Relaxed structures: Pm-3m CoAl(110) on P63/mmc K3P(10-10)

10 cells of CoAl(110) on 2 of K3P(10-10), with [001] along [1-210]; the film is strained by +0.2% and +0.1% in the plane and +0.1% along its normal. The learned potential PET-MAD placed the film on the substrate, for up to three pairs of terminations. DFT then relaxed up to 6 Å on each side of the interface, with the rest of the substrate held and the rest of the film rigid, and the same atoms of each slab alone.

The interface (60 Al, 60 Co, 60 K and 20 P atoms), relaxed in r2SCAN+rVV10:
200
Lattice="5.6418 0 0 0 19.934 0 0 0 50.4" pbc="T T F"
K 2.826 7.478 6.695
K 2.826 17.445 6.695
K 5.64 0.736 8.223
K 5.637 4.244 8.214
K 5.64 10.703 8.223
K 5.637 14.211 8.214
P 5.631 7.471 8.465
P 5.631 17.438 8.465
P 2.815 2.488 9.844
P 2.815 12.455 9.844
K 2.814 5.769 10.014
K 2.818 9.175 10.021
K 2.814 15.737 10.014
K 2.818 19.142 10.021
K 5.638 2.49 11.514
K 5.638 12.457 11.514
K 0 7.466 11.679
K 0 17.433 11.679
K 2.821 0.808 13.249
K 2.821 4.175 13.249
P 2.821 7.475 13.249
K 2.821 10.775 13.249
K 2.821 14.142 13.249
P 2.821 17.442 13.249
P 0 2.492 14.877
K 0 5.792 14.877
K 0 9.159 14.877
P 0 12.459 14.877
K 0 15.759 14.877
K 0 19.126 14.877
K 2.821 2.492 16.506
K 2.821 7.475 16.506
K 2.821 12.459 16.506
K 2.821 17.442 16.506
K 0 0.808 18.135
K 0 4.175 18.135
P 0 7.475 18.135
K 0 10.775 18.135
K 0 14.142 18.135
P 0 17.442 18.135
P 2.821 2.492 19.763
K 2.821 5.792 19.763
K 2.821 9.159 19.763
P 2.821 12.459 19.763
K 2.821 15.759 19.763
K 2.821 19.126 19.763
K 0 2.492 21.392
K 0 7.475 21.392
K 0 12.459 21.392
K 0 17.442 21.392
K 2.821 0.808 23.02
K 2.821 4.175 23.02
P 2.821 7.475 23.02
K 2.821 10.775 23.02
K 2.821 14.142 23.02
P 2.821 17.442 23.02
P 0 2.492 24.649
K 0 5.792 24.649
K 0 9.159 24.649
P 0 12.459 24.649
K 0 15.759 24.649
K 0 19.126 24.649
K 2.815 2.178 26.237
K 2.821 12.764 26.228
K 2.828 7.514 26.491
K 2.83 17.431 26.531
K 5.636 4.182 27.701
K 0.003 10.727 27.705
P 0.012 17.416 27.806
P 0.012 7.452 27.989
K 0.002 14.246 28.249
K 5.625 0.645 28.273
P 2.794 2.545 29.302
P 2.815 12.303 29.279
K 2.787 5.734 30.094
K 2.815 9.122 30.101
K 2.817 15.341 30.593
K 2.784 19.395 30.569
K 5.613 3.11 30.885
K 5.632 11.733 30.877
Al 1.388 1.403 33.645
Al 4.202 1.404 33.645
Al 1.385 5.405 33.633
Al 4.205 5.404 33.632
Al 1.385 9.391 33.631
Al 4.206 9.392 33.632
Al 1.388 13.391 33.649
Al 4.202 13.391 33.648
Al 1.387 17.364 33.622
Al 4.202 17.364 33.623
Co 2.795 3.408 33.749
Co 5.616 3.405 33.816
Co 2.795 7.398 33.758
Co 5.615 7.397 33.751
Co 2.795 11.387 33.75
Co 5.616 11.391 33.815
Co 2.795 15.375 33.797
Co 5.616 15.375 33.773
Co 2.795 19.354 33.794
Co 5.615 19.354 33.772
Co 2.795 1.416 35.724
Co 5.616 1.416 35.728
Al 1.394 3.409 35.692
Al 4.196 3.409 35.692
Co 2.795 5.403 35.717
Co 5.616 5.405 35.718
Al 1.384 7.397 35.674
Al 4.206 7.397 35.674
Co 2.795 9.391 35.717
Co 5.616 9.388 35.718
Al 1.394 11.384 35.693
Al 4.196 11.384 35.693
Co 2.795 13.378 35.725
Co 5.616 13.378 35.729
Al 1.381 15.374 35.694
Al 4.209 15.374 35.693
Co 2.795 17.364 35.725
Co 5.616 17.364 35.717
Al 1.381 19.354 35.692
Al 4.209 19.354 35.692
Al 1.385 1.417 37.691
Al 4.205 1.417 37.691
Co 2.795 3.412 37.698
Co 5.616 3.412 37.694
Al 1.384 5.406 37.687
Al 4.206 5.406 37.687
Co 2.795 7.397 37.688
Co 5.616 7.397 37.691
Al 1.384 9.389 37.687
Al 4.206 9.389 37.687
Co 2.795 11.382 37.698
Co 5.616 11.383 37.695
Al 1.385 13.377 37.691
Al 4.205 13.377 37.691
Co 2.795 15.37 37.697
Co 5.616 15.371 37.698
Al 1.384 17.364 37.688
Al 4.205 17.364 37.688
Co 2.795 19.358 37.696
Co 5.616 19.357 37.698
Co 2.795 1.418 39.681
Co 5.616 1.418 39.681
Al 1.384 3.411 39.689
Al 4.205 3.411 39.689
Co 2.795 5.405 39.681
Co 5.616 5.405 39.681
Al 1.384 7.398 39.689
Al 4.205 7.398 39.689
Co 2.795 9.392 39.681
Co 5.616 9.392 39.681
Al 1.384 11.385 39.689
Al 4.205 11.385 39.689
Co 2.795 13.379 39.681
Co 5.616 13.379 39.681
Al 1.384 15.371 39.689
Al 4.205 15.371 39.689
Co 2.795 17.365 39.681
Co 5.616 17.365 39.681
Al 1.384 19.358 39.689
Al 4.205 19.358 39.689
Co 2.794 3.41 41.637
Co 5.615 3.41 41.637
Co 2.794 7.397 41.637
Co 5.615 7.397 41.637
Co 2.794 11.384 41.637
Co 5.615 11.384 41.637
Co 2.794 15.371 41.637
Co 5.615 15.371 41.637
Co 2.794 19.358 41.637
Co 5.615 19.358 41.637
Al 1.384 1.417 41.68
Al 4.204 1.417 41.68
Al 1.384 5.404 41.68
Al 4.204 5.404 41.68
Al 1.384 9.391 41.68
Al 4.204 9.391 41.68
Al 1.384 13.378 41.68
Al 4.204 13.378 41.68
Al 1.384 17.364 41.68
Al 4.204 17.364 41.68
Co 2.795 1.42 43.571
Co 5.616 1.42 43.571
Co 2.795 5.407 43.571
Co 5.616 5.407 43.571
Co 2.795 9.394 43.571
Co 5.616 9.394 43.571
Co 2.795 13.381 43.571
Co 5.616 13.381 43.571
Co 2.795 17.368 43.571
Co 5.616 17.368 43.571
Al 1.384 3.415 43.726
Al 4.205 3.415 43.726
Al 1.384 7.402 43.726
Al 4.205 7.402 43.726
Al 1.384 11.389 43.726
Al 4.205 11.389 43.726
Al 1.384 15.376 43.726
Al 4.205 15.376 43.726
Al 1.384 19.363 43.726
Al 4.205 19.363 43.726

The strained slab of Pm-3m CoAl(110) alone (60 Al and 60 Co atoms), relaxed in r2SCAN+rVV10:
120
Lattice="5.6418 0 0 0 19.934 0 0 0 24" pbc="T T F"
Al 1.385 1.423 6.922
Al 4.205 1.423 6.922
Al 1.385 5.41 6.922
Al 4.205 5.41 6.922
Al 1.385 9.397 6.922
Al 4.205 9.397 6.922
Al 1.385 13.384 6.922
Al 4.205 13.384 6.922
Al 1.385 17.371 6.922
Al 4.205 17.371 6.922
Co 2.795 3.417 7.106
Co 5.616 3.417 7.106
Co 2.795 7.404 7.106
Co 5.616 7.404 7.106
Co 2.795 11.39 7.106
Co 5.616 11.39 7.106
Co 2.795 15.377 7.106
Co 5.616 15.377 7.106
Co 2.795 19.364 7.106
Co 5.616 19.364 7.106
Co 2.795 1.423 9.032
Co 5.616 1.423 9.032
Al 1.385 3.416 9.003
Al 4.205 3.416 9.003
Co 2.795 5.41 9.032
Co 5.616 5.41 9.032
Al 1.385 7.403 9.003
Al 4.205 7.403 9.003
Co 2.795 9.396 9.032
Co 5.616 9.396 9.032
Al 1.385 11.39 9.003
Al 4.205 11.39 9.003
Co 2.795 13.383 9.032
Co 5.616 13.383 9.032
Al 1.385 15.376 9.003
Al 4.205 15.376 9.003
Co 2.795 17.37 9.032
Co 5.616 17.37 9.032
Al 1.385 19.363 9.003
Al 4.205 19.363 9.003
Al 1.385 1.423 10.997
Al 4.205 1.423 10.997
Co 2.795 3.416 11.009
Co 5.616 3.416 11.009
Al 1.385 5.409 10.997
Al 4.205 5.409 10.997
Co 2.795 7.403 11.009
Co 5.616 7.403 11.009
Al 1.385 9.396 10.997
Al 4.205 9.396 10.997
Co 2.795 11.389 11.009
Co 5.616 11.389 11.009
Al 1.385 13.383 10.997
Al 4.205 13.383 10.997
Co 2.795 15.376 11.009
Co 5.616 15.376 11.009
Al 1.385 17.37 10.997
Al 4.205 17.37 10.997
Co 2.795 19.363 11.009
Co 5.616 19.363 11.009
Co 2.795 1.422 12.989
Co 5.616 1.422 12.989
Al 1.384 3.416 12.997
Al 4.205 3.416 12.997
Co 2.795 5.409 12.989
Co 5.616 5.409 12.989
Al 1.384 7.402 12.997
Al 4.205 7.402 12.997
Co 2.795 9.396 12.989
Co 5.616 9.396 12.989
Al 1.384 11.389 12.997
Al 4.205 11.389 12.997
Co 2.795 13.383 12.989
Co 5.616 13.383 12.989
Al 1.384 15.376 12.997
Al 4.205 15.376 12.997
Co 2.795 17.37 12.989
Co 5.616 17.37 12.989
Al 1.384 19.363 12.997
Al 4.205 19.363 12.997
Co 2.794 3.415 14.946
Co 5.615 3.415 14.946
Co 2.794 7.402 14.946
Co 5.615 7.402 14.946
Co 2.794 11.388 14.946
Co 5.615 11.388 14.946
Co 2.794 15.375 14.946
Co 5.615 15.375 14.946
Co 2.794 19.362 14.946
Co 5.615 19.362 14.946
Al 1.384 1.422 14.989
Al 4.204 1.422 14.989
Al 1.384 5.408 14.989
Al 4.204 5.408 14.989
Al 1.384 9.395 14.989
Al 4.204 9.395 14.989
Al 1.384 13.382 14.989
Al 4.204 13.382 14.989
Al 1.384 17.369 14.989
Al 4.204 17.369 14.989
Co 2.795 1.425 16.88
Co 5.616 1.425 16.88
Co 2.795 5.412 16.88
Co 5.616 5.412 16.88
Co 2.795 9.398 16.88
Co 5.616 9.398 16.88
Co 2.795 13.385 16.88
Co 5.616 13.385 16.88
Co 2.795 17.372 16.88
Co 5.616 17.372 16.88
Al 1.384 3.42 17.034
Al 4.205 3.42 17.034
Al 1.384 7.406 17.034
Al 4.205 7.406 17.034
Al 1.384 11.393 17.034
Al 4.205 11.393 17.034
Al 1.384 15.38 17.034
Al 4.205 15.38 17.034
Al 1.384 19.367 17.034
Al 4.205 19.367 17.034
